Relaxed point defects in Te17Bi15Y16 (P-42m)

Each is one defect in a periodic cell, named by the atoms that it adds and removes. Nearby atoms may have rearranged, and its site needn't be the most stable one. Unless it was free, the lattice is the bulk crystal's, which may come from another functional.

One interstitial H atom (Bi15HTe17Y16), relaxed in r2SCAN+rVV10 with the lattice free:
49
Lattice="0 0 9.2951 12.3683 -0.0702 0 -0.0703 12.3677 0" pbc="T T T"
Bi 6.188 -0.029 0.049
Bi 9.258 -0.02 0.049
Bi 0.001 3.108 0.036
Bi 3.1 3.057 0.03
Bi 6.186 3.07 0.048
Bi 9.271 3.067 0.045
Bi 3.077 6.146 0.044
Bi 6.153 6.155 0.048
Bi 9.23 6.164 0.044
Bi 3.035 9.243 0.045
Bi 6.12 9.239 0.048
Bi 12.306 9.202 0.036
Bi 9.207 9.253 0.03
Bi 3.048 12.33 0.049
Te 0.004 0.006 0.078
H -0.031 6.19 1.734
Y 1.561 1.512 2.664
Y 7.726 1.524 2.68
Y 4.645 4.602 2.673
Y 10.81 4.609 2.688
Y 1.496 7.701 2.688
Y 7.661 7.708 2.673
Y 4.58 10.786 2.68
Y 10.745 10.797 2.664
Te 4.639 1.513 3.538
Te 10.834 1.517 3.532
Te 1.567 4.583 3.515
Te 7.735 4.614 3.541
Te 4.571 7.695 3.541
Te 10.74 7.727 3.515
Te 1.472 10.793 3.532
Te 7.667 10.797 3.538
Te 7.739 1.519 5.85
Te 4.661 4.605 5.839
Te 7.645 7.704 5.839
Te 4.567 10.791 5.85
Te 1.545 1.49 5.851
Te 10.848 4.629 5.874
Te 1.458 7.681 5.874
Te 10.761 10.819 5.851
Y 1.651 4.519 6.627
Y 10.655 7.791 6.627
Y 4.661 1.508 6.711
Y 10.804 1.523 6.721
Y 7.729 4.598 6.716
Y 4.577 7.712 6.716
Y 1.502 10.786 6.721
Y 7.646 10.802 6.711
Bi -0.031 6.19 9.087
